Relaxed surfaces of BaO (P63/mmc)

Miller indices refer to the conventional cell with roughly a = 4.6 Å, c = 5.6 Å. A slab's termination, or an adsorbate's site, needn't be the most stable one. Unless it was free, the lattice is the bulk crystal's, which may come from another functional.

A (21-30) slab (14 Ba and 14 O atoms), relaxed in r2SCAN:
28
Lattice="5.5756 0 0 0 12.0076 0 0 0 25.2085" pbc="T T F"
Ba 1.394 9.459 7.945
O 4.182 9.279 8.163
Ba 4.182 6.883 8.398
O 1.394 7.141 8.595
Ba 1.394 1.734 9.365
O 4.182 1.685 9.628
O 1.394 11.222 9.841
Ba 4.182 11.153 9.936
O 4.182 6.073 10.801
Ba 1.394 6.022 10.861
O 1.394 3.33 11.266
Ba 4.182 3.451 11.387
Ba 1.394 10.289 12.366
O 4.182 10.267 12.414
O 1.394 7.744 12.795
Ba 4.182 7.722 12.843
Ba 1.394 2.553 13.821
O 4.182 2.673 13.942
Ba 4.182 11.99 14.348
O 1.394 11.938 14.408
Ba 1.394 6.858 15.272
O 4.182 6.789 15.367
O 1.394 4.319 15.581
Ba 4.182 4.269 15.844
O 4.182 10.871 16.614
Ba 1.394 11.128 16.81
O 1.394 8.733 17.046
Ba 4.182 8.552 17.263

A (22-41) slab (40 Ba and 40 O atoms), relaxed in r2SCAN:
80
Lattice="7.8608 0 0 0 22.7595 0 0 0 26.9182" pbc="T T F"
Ba 1.297 4.139 7.917
O 6.867 4.08 8.363
Ba 2.608 18.175 8.362
Ba 6.48 6.551 8.645
O 1.166 6.492 8.695
O 4.898 18.121 8.813
Ba 1.357 9.166 9.11
O 2.729 20.542 9.113
Ba 5.294 20.601 9.082
O 6.799 9.149 9.443
Ba 2.555 0.416 9.515
Ba 6.556 11.79 9.741
O 4.928 0.411 9.918
O 2.539 3.244 9.913
O 1.164 11.77 9.851
Ba 5.293 3.113 10.045
Ba 1.362 14.398 10.04
O 1.365 17.291 10.36
O 6.835 14.381 10.47
Ba 6.48 17.115 10.465
Ba 2.645 5.997 10.778
O 5.254 6 10.783
Ba 1.253 20.063 11.204
O 6.529 20.101 11.21
O 2.582 8.696 11.283
Ba 5.274 8.691 11.438
O 1.346 0.041 11.688
Ba 6.512 0.056 11.858
Ba 2.616 11.352 11.924
O 5.303 11.39 11.937
Ba 1.316 2.752 12.241
O 2.6 14.131 12.197
O 6.558 2.754 12.406
Ba 5.269 14.069 12.447
Ba 2.636 16.843 12.66
O 5.235 16.848 12.776
O 1.309 5.467 12.89
Ba 6.572 5.417 12.954
Ba 5.2 19.543 13.35
O 2.608 19.558 13.304
Ba 1.269 8.244 13.569
O 6.538 8.229 13.614
O 5.24 22.321 14.028
Ba 2.642 22.37 13.965
O 1.305 10.939 14.142
Ba 6.566 10.945 14.258
O 2.628 2.274 14.512
Ba 1.338 13.719 14.471
Ba 5.246 2.276 14.677
O 6.53 13.656 14.721
O 1.373 16.398 14.981
Ba 6.546 16.435 14.994
Ba 2.582 4.972 15.06
O 5.276 4.987 15.231
Ba 1.343 19.097 15.481
O 6.512 19.092 15.635
O 2.598 7.686 15.708
Ba 5.183 7.724 15.714
O 1.323 21.787 16.136
Ba 6.575 21.79 16.14
O 2.904 13.406 16.448
Ba 2.55 10.672 16.453
O 5.295 10.496 16.558
Ba 1.363 1.914 16.874
Ba 5.293 13.39 16.878
O 6.47 1.784 17.006
O 0.997 4.616 17.001
O 5.095 16.017 17.068
Ba 2.626 15.998 17.177
Ba 6.486 4.612 17.404
O 2.869 18.639 17.475
Ba 1.364 7.186 17.836
O 6.66 7.245 17.806
Ba 5.287 18.621 17.809
O 0.967 9.666 18.106
O 5.097 21.295 18.223
Ba 2.549 21.237 18.274
O 2.937 0.948 18.555
Ba 6.539 9.613 18.556
Ba 5.228 0.889 19.001

A (22-41) slab (20 Ba and 20 O atoms), relaxed in r2SCAN:
40
Lattice="7.8608 0 0 3.9304 11.3797 0 0 0 26.3623" pbc="T T F"
Ba 9.246 4.1 7.885
O 6.949 4.044 8.261
Ba 6.543 6.519 8.547
O 9.091 6.46 8.671
Ba 9.264 9.141 9.077
O 6.822 9.124 9.311
Ba 2.654 0.349 9.612
O 5.064 0.332 9.887
Ba 5.373 3.053 9.928
O 2.602 3.187 9.899
Ba 2.693 5.958 10.749
O 5.299 6.005 10.677
Ba 5.286 8.686 11.322
O 10.471 8.669 11.254
O 1.399 0.033 11.804
Ba 10.479 11.366 11.899
Ba 1.327 2.725 12.221
O 6.588 2.74 12.251
Ba 6.594 5.432 12.847
O 9.189 5.467 12.864
O 6.532 8.209 13.498
Ba 9.127 8.244 13.515
O 9.133 10.936 14.111
Ba 6.534 10.951 14.141
Ba 5.242 2.31 14.464
O 2.531 2.263 14.559
Ba 2.575 4.99 15.041
O 5.251 5.007 15.108
Ba 5.168 7.717 15.613
O 10.423 7.671 15.685
Ba 10.349 10.622 16.434
O 6.727 1.964 16.475
O 5.259 10.489 16.464
Ba 1.276 1.947 16.751
O 8.9 4.552 17.052
Ba 6.458 4.535 17.285
O 6.631 7.216 17.691
Ba 9.179 7.157 17.815
O 8.773 9.632 18.102
Ba 6.475 9.575 18.477

A (31-41) slab (20 Ba and 20 O atoms), relaxed in r2SCAN:
40
Lattice="7.1892 0 0 -2.8385 12.9311 0 0 0 26.6767" pbc="T T F"
O 5.201 0.574 8.288
Ba -0.226 2.31 8.527
Ba 3.622 11.583 8.582
O 1.991 3.8 9.327
O 0.964 0.246 9.373
Ba 3.298 1.572 9.616
Ba 3.946 5.432 9.608
O 5.441 3.498 10.234
O -1.102 7.14 10.358
Ba 0.959 8.747 10.497
Ba 0.387 5.078 10.874
O 3.171 10.53 10.855
O 2.497 6.848 11.301
Ba -1.681 12.211 11.713
Ba 4.603 8.494 11.847
O 3.276 0.853 12.227
O -0.215 10.012 12.276
Ba 5.376 2.565 12.692
Ba 1.889 11.725 12.793
O 6.841 0.528 13.337
O 0.375 4.271 13.34
Ba 2.488 6.005 13.884
Ba 1.84 2.234 13.984
O 3.94 3.947 14.45
O 4.592 7.718 14.401
Ba -0.226 9.236 14.83
Ba -1.131 5.519 14.963
O 1.88 10.883 15.376
O 1.206 7.2 15.821
Ba 3.99 12.652 15.803
Ba 3.418 8.984 16.179
O -1.71 10.59 16.319
O 1.775 1.301 16.443
Ba 3.918 3.227 17.061
Ba 0.432 12.298 17.069
O -0.938 4.553 17.303
O 5.225 0.999 17.35
Ba 0.252 2.489 18.15
Ba 0.756 6.148 18.095
O 2.014 4.225 18.389

A (10-10) slab (8 Ba and 8 O atoms), relaxed in r2SCAN:
16
Lattice="4.5384 0 0 0 5.5756 0 0 0 28.9013" pbc="T T F"
Ba 2.269 4.182 7.873
O 2.269 1.394 8.098
O 0 4.182 9.08
Ba 0 1.394 9.234
Ba 0 4.182 11.798
O 0 1.394 11.904
O 2.269 4.182 13.082
Ba 2.269 1.394 13.166
Ba 2.269 4.182 15.736
O 2.269 1.394 15.82
O 0 4.182 16.998
Ba 0 1.394 17.103
Ba 0 4.182 19.667
O 0 1.394 19.821
O 2.269 4.182 20.803
Ba 2.269 1.394 21.029

A (10-11) slab (10 Ba and 10 O atoms), relaxed in r2SCAN:
20
Lattice="4.5384 0 0 2.2692 6.8217 0 0 0 31.3269" pbc="T T F"
Ba 2.269 0.71 8.12
O 4.538 0.009 8.972
O 2.269 2.482 9.689
Ba 4.538 1.972 10.798
Ba 2.269 4.985 10.893
O 4.538 4.333 12.098
O 4.538 0.328 12.775
Ba 4.538 6.412 13.787
Ba 4.538 2.696 14.322
O 2.269 2.011 15.381
O 4.538 4.867 15.946
Ba 2.269 4.182 17.005
Ba 2.269 0.466 17.54
O 2.269 6.549 18.552
O 2.269 2.545 19.229
Ba 4.538 1.892 20.434
Ba 2.269 4.906 20.529
O 4.538 4.396 21.638
O 4.538 0.047 22.354
Ba 4.538 6.168 23.207

A (21-31) slab (16 Ba and 16 O atoms), relaxed in r2SCAN:
32
Lattice="7.1892 0 0 0.0266 9.6374 0 0 0 27.0445" pbc="T T F"
O 5.116 0.311 8.345
Ba 6.435 8.021 8.419
Ba 6.88 2.03 8.711
O 0.926 9.548 9.353
O 1.862 3.444 9.636
Ba 3.217 1.184 9.745
Ba 3.849 4.989 10.058
O 5.401 3.065 10.548
O 6.083 6.775 10.598
Ba 0.345 4.612 11.291
Ba 1.134 8.324 11.582
O 2.612 6.104 11.968
O 3.24 0.236 12.248
Ba 4.707 7.765 12.623
Ba 5.388 1.849 12.891
O 6.879 9.364 13.399
O 0.363 3.499 13.645
Ba 1.827 1.377 14.154
Ba 2.535 5.098 14.421
O 3.976 2.989 14.797
O 4.63 6.759 15.077
Ba 6.109 4.539 15.463
Ba 6.898 8.251 15.754
O 1.16 6.088 16.447
O 1.815 0.161 16.497
Ba 3.394 7.874 16.986
Ba 3.999 2.042 17.3
O 5.38 9.419 17.409
O 6.316 3.315 17.692
Ba 0.336 1.196 18.334
Ba 0.808 4.842 18.625
O 2.1 2.915 18.7

A (21-31) slab (16 Ba and 16 O atoms), relaxed in r2SCAN:
32
Lattice="7.1892 0 0 0.0266 9.6374 0 0 0 27.0445" pbc="T T F"
Ba 2.85 8.794 7.938
O 3.876 6.846 8.674
O 4.775 0.29 8.916
Ba 6.141 7.794 9.153
Ba 6.84 2.004 9.383
O 1.138 9.52 9.666
O 1.62 3.402 10.382
Ba 3.674 5.146 10.528
Ba 3.254 1.47 10.736
O 5.389 3.014 11.218
O 6.147 6.849 11.437
Ba 0.22 4.618 12.091
Ba 1.136 8.357 12.118
O 2.538 6.216 12.573
O 3.231 0.276 13.032
Ba 4.669 7.758 13.337
Ba 5.439 1.891 13.708
O 6.877 9.373 14.012
O 0.38 3.434 14.472
Ba 1.782 1.292 14.926
Ba 2.698 5.032 14.954
O 3.961 2.8 15.608
O 4.718 6.636 15.827
Ba 6.853 8.179 16.309
Ba 6.433 4.503 16.517
O 1.298 6.248 16.663
O 1.78 0.13 17.378
Ba 3.267 7.645 17.662
Ba 3.966 1.856 17.891
O 5.333 9.36 18.128
O 6.232 2.803 18.37
Ba 0.068 0.856 19.106

A (30-31) slab (18 Ba and 18 O atoms), relaxed in r2SCAN:
36
Lattice="4.5384 0 0 2.2692 17.1824 0 0 0 27.9163" pbc="T T F"
O 2.269 4.389 8.284
Ba 2.269 6.793 8.462
Ba 4.538 3.76 9.05
O 2.269 9.48 9.482
O 4.538 6.402 9.685
Ba 2.269 12.026 9.81
Ba 4.538 9.033 10.518
O 2.269 14.625 10.813
O 4.538 11.743 11.042
Ba 2.269 17.178 11.14
O 4.538 2.738 11.565
Ba 4.538 14.282 11.925
Ba 4.538 5.661 12.215
O 4.538 17.067 12.376
Ba 2.269 2.58 12.86
O 4.538 8.277 13.082
O 2.269 5.326 13.417
Ba 4.538 11.023 13.643
Ba 2.269 7.991 14.274
O 4.538 13.688 14.499
O 2.269 10.737 14.835
Ba 4.538 16.434 15.056
O 2.269 1.947 15.541
Ba 2.269 13.352 15.701
Ba 2.269 4.732 15.991
O 2.269 16.275 16.351
Ba 4.538 1.836 16.776
O 2.269 7.271 16.874
O 4.538 4.389 17.104
Ba 2.269 9.981 17.398
Ba 4.538 6.988 18.106
O 2.269 12.612 18.231
O 4.538 9.534 18.435
Ba 2.269 15.254 18.866
Ba 4.538 12.221 19.455
O 4.538 14.625 19.632
